Relaxed point defects in SnZrO4 (P2/c)

Each is one defect in a periodic cell, named by the atoms that it adds and removes. Nearby atoms may have rearranged, and its site needn't be the most stable one. Unless it was free, the lattice is the bulk crystal's, which may come from another functional.

O in place of one Zr atom (O65Sn16Zr15, charge -4), loosely relaxed in r2SCAN:
96
Lattice="9.7501 -5.733 -0.1018 -9.7501 -5.733 0.1018 0.2033 -5.733 -10.4884" pbc="T T T"
O 3.837 -11.616 -10.487
O -0.864 -6.397 -10.092
O -1.288 -15.055 -9.978
O -0.807 -12.162 -10.014
O -5.671 -12.095 -10.019
O -5.821 -9.295 -10.041
O -1.149 -9.245 -10.024
O 3.8 -9.075 -10.012
Sn 0.184 -16.223 -9.211
Sn 5.031 -10.506 -9.248
Zr 2.59 -7.442 -9.24
Zr -2.251 -13.351 -9.132
Sn -4.631 -10.511 -9.09
Sn 0.208 -10.505 -9.143
Zr -2.25 -7.582 -9.135
O 6.09 -12.104 -8.364
O 1.416 -9.053 -8.38
O 6.352 -9.227 -8.333
O 1.28 -14.963 -8.201
O -3.601 -12.116 -8.183
O -3.324 -9.227 -8.24
O 1.231 -6.312 -8.212
O 1.404 -11.622 -7.924
O -5.852 -10.918 -7.461
O -1.033 -10.859 -7.47
O 4.016 -10.786 -7.485
O 3.619 -7.996 -7.483
O -1.027 -5.168 -7.492
O -1.19 -13.695 -7.368
O -1.177 -7.963 -7.382
O -5.941 -8.045 -7.245
Zr 2.432 -9.745 -6.735
Zr -7.169 -9.442 -6.672
Zr 7.45 -9.645 -6.612
Sn 4.954 -6.752 -6.635
Sn 0.164 -12.398 -6.534
Zr -2.279 -9.6 -6.48
Sn -4.767 -6.684 -6.504
Sn 0.154 -6.656 -6.532
O 1.4 -8.026 -5.715
O 6.308 -7.99 -5.739
O 1.413 -13.7 -5.625
O -3.674 -10.867 -5.631
O 6.098 -10.876 -5.641
O -3.404 -7.954 -5.632
O 1.248 -5.122 -5.612
O 1.182 -10.822 -5.502
O 3.595 -9.266 -4.933
O 3.913 -6.413 -4.91
O -1.022 -12.049 -4.829
O -5.885 -6.369 -4.758
O -1 -6.315 -4.846
O -1.216 -3.492 -4.771
O -6.133 -9.239 -4.731
O -1.227 -9.21 -4.724
Sn -4.794 -10.503 -3.956
Sn 4.873 -10.49 -3.97
Zr 2.515 -7.66 -4.006
Zr 7.395 -7.585 -4.018
Zr -2.366 -7.517 -3.904
Sn 0.152 -4.763 -3.92
Sn 0.106 -10.491 -3.844
Zr -7.201 -7.683 -3.798
O -3.484 -9.212 -3.062
O 6.256 -9.226 -3.136
O 6.092 -6.313 -3.063
O 1.148 -12.141 -3.004
O 1.443 -9.221 -3.045
O 1.149 -6.398 -3.015
O 1.445 -3.545 -2.976
O -3.732 -6.32 -2.949
O 3.842 -5.136 -2.429
O 3.692 -8.015 -2.31
O -1.07 -5.132 -2.251
O -1.324 -7.929 -2.163
O -1.273 -2.243 -2.168
O -0.974 -10.833 -2.131
O -6.108 -8.037 -2.061
O -5.95 -5.114 -2.139
Sn 4.886 -6.672 -1.378
Zr -2.432 -9.608 -1.312
Sn -4.852 -6.674 -1.252
Sn 0.045 -6.688 -1.287
Zr -2.409 -3.88 -1.293
Sn 0.1 -1.027 -1.28
Zr 2.609 -4.047 -1.179
Zr 2.497 -9.461 -1.139
O 6.222 -7.959 -0.511
O 1.767 -7.572 -0.459
O 1.39 -2.334 -0.454
O 0.664 -8.635 -0.433
O -3.523 -7.972 -0.408
O 6.056 -5.129 -0.447
O 0.983 -5.02 -0.434
O -3.658 -5.169 -0.312
O -8.466 -5.361 -0.154

O in place of one Zr atom (O65Sn16Zr15, charge -6), loosely relaxed in r2SCAN:
96
Lattice="9.7501 -5.733 -0.1018 -9.7501 -5.733 0.1018 0.2033 -5.733 -10.4884" pbc="T T T"
O -1.172 -14.989 -10.098
O -1.158 -9.196 -10.061
O -0.875 -6.398 -10.097
O -5.724 -12.087 -10.023
O -0.844 -12.13 -9.976
O -5.839 -9.265 -10.026
O 3.705 -9.128 -10.037
Zr 2.553 -7.497 -9.263
Sn 0.14 -16.218 -9.188
Zr -2.316 -13.407 -9.191
Sn 4.711 -10.681 -9.18
Sn 0.221 -10.438 -9.168
Zr -2.301 -7.555 -9.156
Sn -4.643 -10.504 -9.107
O 2.76 -11.647 -9.004
O 6.198 -9.373 -8.525
O 5.981 -12.15 -8.336
O -3.341 -9.215 -8.266
O 1.339 -8.953 -8.337
O 1.247 -14.956 -8.179
O -3.624 -12.131 -8.231
O 1.247 -6.27 -8.236
O 1.774 -11.351 -7.928
O -0.968 -10.707 -7.561
O -1.512 -13.939 -7.487
O -5.825 -10.902 -7.456
O 3.613 -7.98 -7.517
O -1.086 -5.23 -7.527
O -1.217 -7.927 -7.414
O -6.02 -8.022 -7.196
O 4.218 -10.634 -7.137
Zr 7.224 -9.748 -6.78
Zr 2.459 -9.674 -6.65
Sn 4.962 -6.77 -6.668
Sn 0.234 -12.653 -6.633
Zr -7.178 -9.486 -6.635
Sn 0.153 -6.679 -6.566
Zr -2.228 -9.625 -6.513
Sn -4.793 -6.741 -6.409
O 6.222 -8.103 -5.777
O -3.62 -10.936 -5.705
O 1.416 -8.001 -5.702
O -3.42 -8.033 -5.631
O 1.256 -5.18 -5.629
O 1.236 -10.808 -5.514
O -3.55 -5.329 -5.365
O -8.275 -8.212 -5.345
O 3.917 -6.435 -4.961
O -1.257 -3.577 -4.867
O -6.042 -9.25 -4.755
O -1.213 -9.205 -4.76
O 3.612 -9.242 -4.849
O -0.945 -6.391 -4.846
O -1.058 -12.044 -4.746
O -5.892 -6.407 -4.678
Zr 7.453 -7.683 -4.124
Sn -4.725 -10.532 -4.04
Zr 2.508 -7.625 -3.967
Sn 0.134 -4.778 -3.966
Sn 0.112 -10.519 -3.894
Sn 4.867 -10.52 -3.932
Zr -2.379 -7.505 -3.921
Zr -7.196 -7.729 -3.763
O 6.14 -6.361 -3.177
O -3.449 -9.249 -3.106
O 1.43 -9.23 -3.072
O 6.232 -9.247 -3.107
O 1.166 -12.152 -2.997
O 1.161 -6.366 -2.989
O 1.426 -3.601 -2.96
O -3.747 -6.37 -2.895
O 3.864 -5.172 -2.576
O 3.659 -8.02 -2.285
O -1.104 -5.163 -2.293
O -0.977 -10.832 -2.156
O -1.347 -7.947 -2.181
O -1.279 -2.271 -2.206
O -5.963 -5.147 -2.118
O -6.105 -8.122 -2.026
Sn 4.996 -6.697 -1.521
Zr -2.466 -9.663 -1.334
Sn 0.001 -6.711 -1.278
Zr 2.626 -4.144 -1.259
Zr -2.406 -3.905 -1.3
Sn 0.06 -1.003 -1.311
Sn -4.888 -6.709 -1.239
Zr 2.456 -9.433 -1.127
O 1.201 -8.067 -0.555
O -3.58 -8.043 -0.463
O 6.213 -8 -0.536
O 6.101 -5.226 -0.471
O 0.939 -5.03 -0.466
O 1.35 -2.301 -0.483
O 3.666 -5.896 -0.314
O -3.675 -5.193 -0.316
O -8.569 -5.218 -0.207

O in place of one Zr atom (O65Sn16Zr15, charge +3, atomic moments summing to 4.2 μB), loosely relaxed in r2SCAN:
96
Lattice="9.7501 -5.733 -0.1018 -9.7501 -5.733 0.1018 0.2033 -5.733 -10.4884" pbc="T T T"
O -0.972 -6.369 -10.157
O -1.183 -14.981 -10.1
O -5.782 -12.058 -10.115
O -0.796 -12.098 -10.075
O -1.153 -9.189 -10.099
O 3.729 -9.221 -10.079
O 3.335 -12.031 -9.761
O -5.951 -9.274 -9.838
Sn 0.216 -10.401 -9.284
Sn 0.047 -16.303 -9.206
Zr -2.216 -13.307 -9.194
Zr 2.631 -7.518 -9.188
O 2.486 -12.715 -9.052
Sn -4.619 -10.543 -9.097
Sn 5.052 -10.37 -9.104
Zr -2.295 -7.605 -9.127
O 6.015 -12.101 -8.378
O 1.214 -14.857 -8.29
O 1.587 -11.882 -8.29
O -3.296 -9.269 -8.256
O 1.482 -9.152 -8.317
O 6.436 -9.175 -8.33
O -3.549 -12.1 -8.182
O 1.269 -6.272 -8.226
O -1.013 -13.799 -7.498
O -5.853 -10.973 -7.471
O -0.79 -10.907 -7.548
O 3.713 -8.018 -7.468
O -1.039 -5.222 -7.508
O 3.994 -10.797 -7.41
O -1.149 -8.034 -7.439
O -5.839 -8.198 -7.067
Sn 0.171 -12.458 -6.565
Zr -7.217 -9.728 -6.568
Zr 2.541 -9.604 -6.572
Zr 7.492 -9.639 -6.593
Sn 5.032 -6.733 -6.615
Zr -2.235 -9.68 -6.523
Sn -4.666 -6.666 -6.465
Sn 0.116 -6.734 -6.549
O 1.463 -13.752 -5.771
O 6.355 -7.999 -5.766
O -3.354 -8.006 -5.674
O -3.657 -10.866 -5.604
O 1.259 -10.918 -5.599
O 6.144 -10.856 -5.641
O 1.448 -7.979 -5.649
O 1.217 -5.15 -5.636
O -1.035 -12.033 -4.942
O -6.126 -9.234 -4.857
O 3.911 -6.361 -4.899
O -1.019 -6.297 -4.885
O -1.182 -9.199 -4.789
O 3.575 -9.212 -4.756
O -5.826 -6.346 -4.786
O -1.189 -3.423 -4.798
Sn 4.955 -10.49 -3.974
Zr 7.412 -7.548 -4.03
Sn 0.088 -4.746 -3.959
Sn -4.796 -10.478 -3.928
Sn 0.055 -10.538 -3.938
Zr -7.245 -7.549 -3.921
Zr -2.354 -7.55 -3.931
Zr 2.539 -7.512 -3.94
O 6.201 -9.129 -3.134
O 6.096 -6.255 -3.053
O 1.42 -3.477 -3.125
O 1.14 -12.096 -3.032
O 1.463 -9.282 -3.026
O -3.535 -9.181 -3.041
O 1.102 -6.366 -3.044
O -3.677 -6.302 -2.948
O 3.776 -5.198 -2.321
O -1.109 -5.104 -2.299
O -1.059 -10.864 -2.241
O -6.145 -7.996 -2.183
O -1.351 -8.016 -2.163
O -5.9 -5.141 -2.179
O -1.298 -2.256 -2.196
O 3.501 -7.964 -2.061
Sn 4.953 -6.727 -1.456
Sn -0.074 -6.639 -1.38
Zr 2.485 -3.84 -1.379
Zr -2.486 -9.673 -1.325
Sn -4.818 -6.732 -1.288
Zr -2.463 -3.883 -1.32
Sn 0.014 -0.988 -1.328
Zr 2.665 -9.745 -1.084
O 1.161 -8.222 -0.875
O 6.148 -8.005 -0.492
O 1.084 -5.105 -0.5
O -3.554 -8.037 -0.386
O 5.766 -5.174 -0.381
O 1.344 -2.24 -0.443
O 1.088 -10.869 -0.34
O -3.695 -5.198 -0.315

O in place of one Zr atom (O65Sn16Zr15, charge +1, atomic moments summing to 0.8 μB), loosely relaxed in r2SCAN:
96
Lattice="9.7501 -5.733 -0.1018 -9.7501 -5.733 0.1018 0.2033 -5.733 -10.4884" pbc="T T T"
O -1.224 -14.998 -10.05
O -5.742 -12.099 -10.077
O -0.798 -12.098 -10.06
O -1.142 -9.175 -10.083
O 3.725 -9.218 -10.086
O -0.964 -6.339 -10.144
O -5.852 -9.263 -10.009
O 3.479 -12.006 -9.882
Sn 0.218 -10.405 -9.298
Sn 0.123 -16.264 -9.199
Zr -2.24 -13.302 -9.185
Zr 2.613 -7.514 -9.21
O 2.611 -12.747 -9.137
Sn -4.641 -10.525 -9.109
Sn 5.023 -10.396 -9.114
Zr -2.273 -7.571 -9.122
O 6.036 -12.091 -8.356
O 1.699 -11.987 -8.431
O 1.335 -15.001 -8.297
O -3.292 -9.263 -8.26
O 1.506 -9.21 -8.329
O 6.38 -9.17 -8.329
O -3.555 -12.07 -8.168
O 1.223 -6.372 -8.231
O -0.756 -10.911 -7.551
O -5.855 -10.944 -7.477
O 3.697 -8.003 -7.482
O -1.05 -5.204 -7.509
O -1.154 -13.716 -7.434
O 3.97 -10.816 -7.415
O -1.162 -8.036 -7.421
O -5.88 -8.137 -7.138
Zr -7.297 -9.67 -6.659
Zr 2.55 -9.581 -6.558
Zr 7.477 -9.611 -6.615
Sn 4.999 -6.71 -6.608
Sn 0.113 -12.466 -6.504
Zr -2.244 -9.688 -6.527
Sn -4.674 -6.665 -6.456
Sn 0.102 -6.719 -6.539
O 1.44 -13.725 -5.753
O -3.37 -8.016 -5.674
O 1.429 -7.991 -5.656
O 6.322 -7.979 -5.738
O -3.669 -10.854 -5.594
O 1.249 -10.909 -5.629
O 6.132 -10.845 -5.647
O 1.191 -5.143 -5.648
O -1.047 -11.997 -4.89
O 3.891 -6.378 -4.881
O -1.035 -6.314 -4.864
O -6.127 -9.214 -4.83
O -1.191 -9.206 -4.79
O 3.615 -9.214 -4.804
O -5.829 -6.34 -4.781
O -1.2 -3.424 -4.799
Sn 4.95 -10.483 -3.966
Zr 7.394 -7.539 -4.019
Sn 0.08 -4.751 -3.955
Sn -4.835 -10.482 -3.922
Sn 0.112 -10.486 -3.902
Zr -7.222 -7.577 -3.914
Zr -2.364 -7.58 -3.915
Zr 2.511 -7.573 -3.908
O 6.231 -9.154 -3.125
O 1.412 -3.48 -3.118
O 1.141 -12.111 -3.043
O -3.534 -9.205 -3.03
O 1.406 -9.213 -2.986
O -3.688 -6.315 -2.957
O 1.109 -6.343 -3.046
O 6.084 -6.262 -3.044
O 3.78 -5.187 -2.29
O -1.095 -5.109 -2.27
O -1.047 -10.848 -2.224
O -6.149 -7.993 -2.16
O -1.368 -8.01 -2.15
O 3.591 -7.992 -2.162
O -5.913 -5.145 -2.177
O -1.294 -2.245 -2.188
Sn -0.044 -6.673 -1.37
Sn 4.935 -6.738 -1.436
Zr 2.476 -3.851 -1.371
Zr -2.476 -9.68 -1.296
Sn -4.822 -6.718 -1.28
Zr -2.444 -3.879 -1.308
Sn 0.03 -0.98 -1.319
Zr 2.579 -9.679 -1.151
O 1.137 -8.176 -0.734
O 6.187 -7.985 -0.488
O 1.076 -5.104 -0.501
O -3.563 -8.038 -0.393
O 5.777 -5.183 -0.375
O 1.326 -2.281 -0.445
O 1.145 -10.966 -0.33
O -3.671 -5.202 -0.313

O in place of one Zr atom (O65Sn16Zr15, charge -1, atomic moments summing to 0.9 μB), loosely relaxed in r2SCAN:
96
Lattice="9.7501 -5.733 -0.1018 -9.7501 -5.733 0.1018 0.2033 -5.733 -10.4884" pbc="T T T"
O 3.843 -11.689 -10.417
O -1.175 -14.98 -10.062
O -1.172 -9.194 -10.061
O 3.793 -9.088 -10.074
O -0.902 -6.385 -10.129
O -5.736 -12.083 -10.031
O -0.843 -12.104 -10.025
O -5.842 -9.226 -10.005
Sn 5.032 -10.48 -9.261
Sn 0.158 -10.44 -9.261
Zr 2.599 -7.517 -9.254
Sn 0.132 -16.277 -9.205
Zr -2.265 -13.348 -9.183
Zr -2.282 -7.567 -9.167
Sn -4.651 -10.509 -9.138
O 2.632 -12.956 -8.553
O 6.026 -12.138 -8.36
O 1.505 -9.27 -8.36
O 6.377 -9.239 -8.366
O -3.328 -9.244 -8.262
O 1.287 -15.055 -8.188
O -3.576 -12.079 -8.193
O 1.23 -6.376 -8.214
O 1.653 -12.116 -8.069
O 3.412 -13.491 -7.524
O -0.793 -10.926 -7.511
O 3.994 -10.764 -7.49
O 3.652 -7.959 -7.49
O -1.062 -5.22 -7.508
O -1.176 -13.726 -7.408
O -5.816 -10.827 -7.446
O -1.173 -8.039 -7.435
Zr -7.328 -9.711 -6.567
Zr -2.251 -9.673 -6.551
Zr 2.554 -9.605 -6.589
Zr 7.456 -9.624 -6.615
Sn 4.986 -6.709 -6.635
Sn 0.117 -12.506 -6.464
Sn 0.092 -6.73 -6.543
Sn -4.721 -6.603 -6.483
O 6.32 -7.979 -5.761
O -3.455 -7.995 -5.717
O 1.416 -8.012 -5.703
O -3.641 -10.873 -5.621
O 1.219 -10.898 -5.643
O 6.111 -10.846 -5.629
O 1.185 -5.18 -5.605
O -8.351 -8.06 -5.547
O -1.044 -12.031 -4.855
O -6.085 -9.184 -4.867
O 3.658 -9.202 -4.882
O 3.87 -6.356 -4.946
O -1.027 -6.334 -4.856
O -1.222 -9.214 -4.815
O -5.893 -6.35 -4.824
O -1.208 -3.475 -4.787
Sn -4.813 -10.487 -3.973
Zr 7.363 -7.557 -4.006
Sn 0.126 -10.488 -3.923
Sn 4.892 -10.492 -3.944
Zr -2.39 -7.57 -3.932
Zr 2.5 -7.607 -3.933
Sn 0.089 -4.77 -3.893
Zr -7.205 -7.662 -3.823
O 1.142 -12.142 -3.062
O -3.493 -9.22 -3.087
O 1.446 -9.232 -3.117
O 6.247 -9.2 -3.142
O 6.052 -6.313 -3.064
O 1.141 -6.355 -3.011
O -3.73 -6.341 -2.977
O 1.452 -3.545 -3.037
O 3.831 -5.116 -2.416
O -1.005 -10.848 -2.228
O -1.338 -7.967 -2.202
O 3.62 -7.969 -2.245
O -5.95 -5.14 -2.165
O -1.08 -5.143 -2.221
O -1.283 -2.252 -2.191
O -6.128 -8.039 -2.109
Sn 4.884 -6.667 -1.368
Zr -2.417 -9.632 -1.341
Sn -4.87 -6.685 -1.27
Sn 0.017 -6.733 -1.302
Zr -2.438 -3.883 -1.316
Sn 0.069 -0.997 -1.332
Zr 2.567 -4.025 -1.246
Zr 2.461 -9.453 -1.109
O 1.199 -8.082 -0.548
O 6.208 -7.965 -0.519
O 1.342 -2.318 -0.461
O -3.537 -7.986 -0.426
O 1.038 -5.105 -0.422
O 6.046 -5.126 -0.436
O -3.687 -5.178 -0.335
O -8.584 -5.237 -0.222

O in place of one Zr atom (O65Sn16Zr15, charge -3, atomic moments summing to 0.9 μB), loosely relaxed in r2SCAN:
96
Lattice="9.7501 -5.733 -0.1018 -9.7501 -5.733 0.1018 0.2033 -5.733 -10.4884" pbc="T T T"
O 3.824 -11.628 -10.494
O -1.219 -14.986 -10.079
O -5.754 -12.061 -10.073
O -0.867 -12.12 -10.051
O -0.912 -6.425 -10.142
O -1.16 -9.254 -10.05
O -5.828 -9.242 -10.022
O 3.795 -9.075 -10.042
Sn 5.023 -10.512 -9.277
Sn 0.065 -16.297 -9.232
Zr -2.281 -13.337 -9.203
Sn 0.191 -10.517 -9.168
Zr -2.288 -7.626 -9.171
Zr 2.598 -7.483 -9.223
Sn -4.657 -10.533 -9.129
O 6.07 -12.123 -8.383
O 6.367 -9.247 -8.379
O 1.422 -9.083 -8.392
O 3.208 -13.537 -8.297
O -3.356 -9.248 -8.259
O 1.191 -6.343 -8.258
O 1.132 -15.043 -8.204
O -3.651 -12.133 -8.214
O 1.389 -11.643 -7.962
O -5.898 -10.894 -7.489
O -1.038 -10.846 -7.486
O 4.024 -10.806 -7.49
O 3.628 -8.007 -7.487
O -1.1 -5.213 -7.504
O -1.208 -13.67 -7.416
O -1.2 -7.993 -7.42
O -5.723 -8.124 -7.136
Zr 2.433 -9.752 -6.729
Zr -7.332 -9.557 -6.691
Sn 0.143 -12.386 -6.569
Zr 7.485 -9.561 -6.64
Sn 0.11 -6.693 -6.565
Sn 4.935 -6.733 -6.632
Zr -2.287 -9.607 -6.491
Sn -4.612 -6.535 -6.451
O 1.463 -13.684 -5.739
O -3.709 -10.848 -5.653
O 1.386 -8.027 -5.744
O 6.313 -7.956 -5.75
O 1.209 -5.118 -5.672
O 6.15 -10.778 -5.603
O -3.387 -7.923 -5.642
O 1.186 -10.838 -5.53
O -1.033 -12.052 -4.874
O 3.593 -9.263 -4.943
O 3.878 -6.409 -4.919
O -0.989 -6.328 -4.858
O -6.168 -9.246 -4.792
O -5.845 -6.364 -4.804
O -1.184 -3.468 -4.792
O -1.23 -9.213 -4.749
Sn -4.831 -10.495 -3.977
Zr 2.485 -7.682 -4.004
Zr 7.389 -7.561 -4.01
Sn 0.098 -10.505 -3.876
Sn 4.865 -10.464 -3.95
Zr -2.345 -7.52 -3.884
Sn 0.137 -4.774 -3.927
Zr -7.194 -7.682 -3.844
O 1.136 -12.163 -3.051
O -3.501 -9.205 -3.098
O 1.42 -9.243 -3.073
O 6.25 -9.201 -3.143
O 6.065 -6.307 -3.078
O 1.161 -6.376 -3.042
O -3.723 -6.309 -2.963
O 1.434 -3.533 -3.025
O 3.839 -5.108 -2.428
O 3.621 -7.988 -2.279
O -1.085 -5.17 -2.273
O -1.041 -10.886 -2.211
O -1.312 -7.978 -2.169
O -5.96 -5.114 -2.164
O -1.277 -2.276 -2.18
O -6.123 -8.036 -2.113
Zr -2.454 -9.64 -1.359
Sn 4.866 -6.672 -1.392
Sn -4.884 -6.674 -1.288
Sn 0.048 -6.708 -1.303
Zr -2.418 -3.91 -1.315
Sn 0.084 -1.023 -1.33
Zr 2.586 -4.041 -1.216
Zr 2.444 -9.448 -1.12
O 1.23 -8.055 -0.54
O 6.199 -7.981 -0.54
O 1.386 -2.294 -0.467
O 1.122 -10.939 -0.351
O -3.563 -7.988 -0.448
O 0.999 -5.058 -0.444
O 6.061 -5.144 -0.449
O -3.686 -5.187 -0.33

O in place of one Zr atom (O65Sn16Zr15, charge -5, atomic moments summing to 0.9 μB), loosely relaxed in r2SCAN:
96
Lattice="9.7501 -5.733 -0.1018 -9.7501 -5.733 0.1018 0.2033 -5.733 -10.4884" pbc="T T T"
O -1.182 -14.996 -10.083
O -0.882 -6.4 -10.106
O -5.72 -12.09 -10.031
O -0.833 -12.139 -9.973
O -5.827 -9.263 -10.028
O -1.159 -9.218 -10.048
O 3.737 -9.128 -10.032
Zr 2.577 -7.503 -9.253
Sn 0.145 -16.232 -9.2
Zr -2.3 -13.411 -9.17
Sn 4.751 -10.674 -9.187
Sn 0.225 -10.464 -9.185
Zr -2.295 -7.569 -9.159
Sn -4.645 -10.512 -9.107
O 2.659 -11.683 -8.998
O 6.266 -9.348 -8.451
O 5.976 -12.172 -8.362
O 1.372 -9.008 -8.354
O -3.316 -9.245 -8.264
O 1.251 -14.953 -8.217
O -3.618 -12.134 -8.221
O 1.24 -6.295 -8.248
O 1.666 -11.443 -7.891
O -5.839 -10.914 -7.463
O -0.926 -10.808 -7.507
O 3.617 -7.994 -7.503
O -1.073 -5.22 -7.525
O -1.372 -13.826 -7.425
O -1.197 -7.956 -7.416
O 4.171 -10.668 -7.191
O -5.984 -8.042 -7.206
Zr 2.455 -9.694 -6.665
Zr 7.317 -9.704 -6.712
Zr -7.186 -9.47 -6.673
Sn 4.959 -6.766 -6.661
Sn 0.155 -6.678 -6.567
Sn 0.173 -12.54 -6.549
Zr -2.231 -9.625 -6.513
Sn -4.777 -6.735 -6.428
O 6.254 -8.064 -5.763
O -3.636 -10.911 -5.691
O 1.41 -8.016 -5.71
O -3.401 -8.022 -5.633
O 1.242 -5.153 -5.643
O 1.2 -10.852 -5.525
O -8.313 -8.101 -5.439
O -3.572 -5.269 -5.423
O 3.6 -9.257 -4.872
O -0.959 -6.384 -4.857
O 3.919 -6.434 -4.948
O -1.037 -12.072 -4.82
O -6.098 -9.252 -4.759
O -1.215 -9.225 -4.755
O -1.242 -3.554 -4.837
O -5.882 -6.408 -4.697
Zr 7.428 -7.664 -4.078
Sn -4.753 -10.514 -4.031
Zr 2.508 -7.638 -3.973
Sn 0.134 -4.791 -3.955
Sn 0.109 -10.517 -3.877
Sn 4.87 -10.518 -3.946
Zr -2.363 -7.523 -3.904
Zr -7.204 -7.721 -3.783
O -3.464 -9.242 -3.095
O 1.436 -9.242 -3.079
O 6.239 -9.242 -3.12
O 6.135 -6.34 -3.145
O 1.148 -12.158 -3.01
O 1.159 -6.377 -3.005
O 1.427 -3.585 -2.987
O -3.739 -6.363 -2.919
O 3.863 -5.153 -2.548
O 3.659 -8.016 -2.29
O -1.114 -5.181 -2.297
O -1.004 -10.858 -2.172
O -1.335 -7.974 -2.173
O -1.273 -2.278 -2.197
O -5.956 -5.142 -2.132
O -6.115 -8.097 -2.044
Sn 4.965 -6.687 -1.494
Zr -2.475 -9.665 -1.323
Sn -4.88 -6.702 -1.251
Sn 0.008 -6.718 -1.283
Zr 2.616 -4.123 -1.251
Zr -2.406 -3.915 -1.301
Sn 0.068 -1.015 -1.306
Zr 2.467 -9.437 -1.125
O 1.207 -8.073 -0.567
O 6.221 -7.987 -0.543
O 0.925 -5.018 -0.498
O 1.365 -2.305 -0.475
O -3.56 -8.022 -0.45
O 6.059 -5.194 -0.431
O 3.63 -5.896 -0.273
O -3.676 -5.189 -0.32
O -8.576 -5.219 -0.226

O in place of one Sn atom (O65Sn15Zr16, charge +2, atomic moments summing to 1.6 μB), loosely relaxed in r2SCAN:
96
Lattice="9.7501 -5.733 -0.1018 -9.7501 -5.733 0.1018 0.2033 -5.733 -10.4884" pbc="T T T"
O 4.003 -11.998 -10.215
O -0.879 -6.373 -10.165
O -5.738 -12.066 -10.054
O -0.898 -12.058 -10.126
O 3.761 -9.174 -10.104
O -1.125 -9.21 -10.028
O -0.716 -14.824 -9.872
O -6.079 -9.164 -9.935
Zr 2.62 -13.123 -9.322
Zr 2.557 -7.531 -9.293
O 0.171 -15.557 -9.165
Sn 0.176 -10.489 -9.179
Sn 5.085 -10.442 -9.237
Sn -4.723 -10.431 -9.123
Zr -2.179 -7.504 -9.11
Zr -2.266 -13.128 -9.04
O 1.05 -14.812 -8.473
O 6.429 -9.163 -8.422
O 6.098 -12.066 -8.309
O -3.398 -9.17 -8.26
O 1.476 -9.195 -8.339
O 1.256 -12.05 -8.226
O -3.654 -12.002 -8.152
O 1.294 -6.336 -8.149
O 3.909 -10.853 -7.574
O -1.033 -10.955 -7.538
O -5.894 -10.828 -7.451
O 3.637 -7.953 -7.515
O -1.227 -5.423 -7.497
O -1.183 -13.749 -7.378
O -1.159 -8.072 -7.385
O -6.203 -7.982 -7.438
Zr 2.549 -9.616 -6.609
Zr 7.375 -9.613 -6.622
Sn 4.928 -6.7 -6.605
Sn 0.127 -12.425 -6.53
Zr -2.343 -9.673 -6.545
Sn 0.115 -6.752 -6.528
Sn -4.804 -6.732 -6.539
Zr -7.195 -9.615 -6.43
O 6.259 -8.005 -5.771
O 1.438 -13.729 -5.701
O 6.057 -10.885 -5.698
O 1.441 -7.999 -5.665
O 1.121 -5.088 -5.694
O -3.698 -10.889 -5.578
O 1.184 -10.837 -5.642
O -3.48 -8.007 -5.65
O 3.644 -9.23 -4.858
O 3.826 -6.334 -4.912
O -1.017 -12.07 -4.841
O -6.119 -9.258 -4.781
O -1.264 -9.239 -4.79
O -5.897 -6.372 -4.824
O -1.017 -6.354 -4.843
O -1.254 -3.499 -4.819
Sn 4.947 -10.529 -3.987
Zr 7.373 -7.613 -4.039
Sn -4.794 -10.531 -3.888
Sn 0.082 -10.5 -3.927
Zr -2.369 -7.593 -3.94
Zr 2.528 -7.61 -3.936
Sn 0.069 -4.763 -3.934
Zr -7.231 -7.583 -3.816
O 6.252 -9.232 -3.123
O 6.077 -6.336 -3.06
O 1.423 -3.509 -3.082
O 1.161 -12.094 -3.007
O -3.472 -9.266 -2.981
O 1.407 -9.231 -3.05
O 1.17 -6.339 -3.024
O -3.704 -6.373 -2.949
O 3.856 -5.165 -2.301
O -0.958 -10.817 -2.163
O -1.288 -8.002 -2.158
O 3.635 -8.011 -2.198
O -5.91 -5.154 -2.173
O -1.03 -5.107 -2.22
O -1.294 -2.276 -2.209
O -6.116 -8.016 -2.113
Sn 4.975 -6.709 -1.369
Zr -2.397 -9.628 -1.326
Zr 2.522 -9.615 -1.347
Sn 0.023 -6.699 -1.336
Zr 2.495 -3.96 -1.333
Zr -2.406 -3.884 -1.264
Sn 0.015 -1.026 -1.314
Sn -4.79 -6.736 -1.234
O 1.329 -8.025 -0.486
O 6.245 -7.974 -0.463
O 1.315 -2.366 -0.495
O 6.046 -5.107 -0.418
O -3.401 -7.99 -0.33
O 1.19 -5.235 -0.324
O -3.758 -5.131 -0.297
O -8.338 -5.463 -0.232
